Relaxed structures: Ca2Pd2Cu

Films of Ca2Pd2Cu with (100) faces were cut to different thicknesses. Each has the bulk's composition, and bare surfaces. Indices refer to the conventional cell of the ordered crystal (Fdd2). The in-plane lattice was held at the bulk's, and all atoms relaxed.

Ca2Pd2Cu (Fdd2), relaxed in PBEsol:
{"group": "Fdd2", "cell": {"a": 9.594, "b": 15.254, "c": 5.498}, "sites": [["Ca", "16b", 0.0791, 0.2982, 0.5002], ["Cu", "8a", 0, 0, 0.7624], ["Pd", "16b", 0.0777, 0.374, 0.0006]]}

The (100) surface of Ca2Pd2Cu (Fdd2), 4.8 Å film, relaxed in r2SCAN:
10
Lattice="5.5382 0 0 -2.7691 7.6914 0 0 0 16.9169" pbc="T T F"
Ca 2.759 3.282 6.457
Pd -0.023 2.152 6.569
Cu 1.531 7.605 7.169
Pd 2.574 5.641 8.182
Ca 1.389 0.548 8.447
Ca 0.005 4.394 8.47
Pd 3.958 1.795 8.735
Cu 2.915 3.76 9.748
Pd -1.407 5.997 10.348
Ca 1.374 7.128 10.46

The (100) surface of Ca2Pd2Cu (Fdd2), 4.8 Å film, relaxed in PBEsol:
10
Lattice="5.4977 0 0 -2.7488 7.6272 0 0 0 16.9169" pbc="T T F"
Ca 2.74 3.235 6.484
Pd -0.02 2.138 6.595
Cu 1.51 7.549 7.169
Pd 2.564 5.595 8.168
Ca 1.375 0.551 8.46
Ca 0.001 4.364 8.457
Pd 3.938 1.781 8.749
Cu 2.885 3.735 9.748
Pd -1.394 5.952 10.322
Ca 1.365 7.049 10.433

The (100) surface of Ca2Pd2Cu (Fdd2), 7.2 Å film, relaxed in r2SCAN:
15
Lattice="5.5382 0 0 -2.7691 7.6914 0 0 0 19.3153" pbc="T T F"
Ca 2.78 3.148 6.462
Pd 0.003 2.17 6.669
Cu 4.237 0.04 7.335
Ca -0.026 4.762 7.991
Pd 2.686 5.736 8.062
Ca 1.396 0.679 8.748
Pd 4.103 1.959 8.912
Cu 2.635 3.846 9.658
Pd -1.435 5.732 10.403
Ca 1.396 7.012 10.567
Pd 2.686 1.956 11.253
Ca -0.026 2.93 11.324
Cu -1.301 7.651 11.98
Pd 0.003 5.521 12.646
Ca 2.78 4.544 12.853

The (100) surface of Ca2Pd2Cu (Fdd2), 7.2 Å film, relaxed in PBEsol:
15
Lattice="5.4977 0 0 -2.7488 7.6272 0 0 0 19.3153" pbc="T T F"
Ca 2.765 3.104 6.505
Pd 0.021 2.153 6.714
Cu 4.201 0.057 7.376
Ca -0.022 4.729 7.995
Pd 2.678 5.685 8.058
Ca 1.392 0.676 8.778
Pd 4.078 1.987 8.935
Cu 2.528 3.814 9.658
Pd -1.419 5.64 10.38
Ca 1.392 6.951 10.538
Pd 2.678 1.942 11.257
Ca -0.022 2.899 11.32
Cu -1.297 7.57 11.939
Pd 0.021 5.474 12.602
Ca 2.765 4.523 12.81

The (100) surface of Ca2Pd2Cu (Fdd2), 9.6 Å film, relaxed in r2SCAN:
20
Lattice="5.5382 0 0 -2.7691 7.6914 0 0 0 21.7138" pbc="T T F"
Ca 2.787 3.064 6.471
Pd 0.007 2.125 6.682
Cu 1.467 7.683 7.327
Ca -0.034 4.753 7.924
Pd 2.697 5.674 8.054
Ca 1.393 0.637 8.748
Pd 4.107 1.901 8.928
Cu 2.677 3.807 9.691
Pd -1.415 5.725 10.419
Ca 1.388 6.934 10.468
Ca 0.004 3.088 11.245
Pd 2.739 1.879 11.294
Cu -1.476 7.653 12.023
Pd -0.047 5.746 12.786
Ca 2.777 4.483 12.966
Pd 1.313 1.829 13.66
Ca 4.12 0.907 13.79
Cu 0.083 3.837 14.386
Pd 1.392 5.971 15.032
Ca -1.367 6.91 15.242

The (100) surface of Ca2Pd2Cu (Fdd2), 9.6 Å film, relaxed in PBEsol:
20
Lattice="5.4977 0 0 -2.7488 7.6272 0 0 0 21.7138" pbc="T T F"
Ca 2.771 3.032 6.529
Pd 0.021 2.109 6.731
Cu 4.199 -0.001 7.358
Ca -0.028 4.708 7.961
Pd 2.688 5.628 8.067
Ca 1.384 0.632 8.783
Pd 4.087 1.903 8.956
Cu 2.616 3.772 9.7
Pd -1.405 5.664 10.419
Ca 1.38 6.876 10.461
Pd 2.718 1.85 11.295
Ca 0.005 3.062 11.252
Cu -1.507 7.586 12.013
Pd -0.036 5.716 12.758
Ca 2.759 4.445 12.931
Pd 1.314 1.815 13.646
Ca 4.095 0.894 13.752
Cu 0.075 3.813 14.355
Pd 1.396 5.922 14.983
Ca -1.352 6.845 15.185
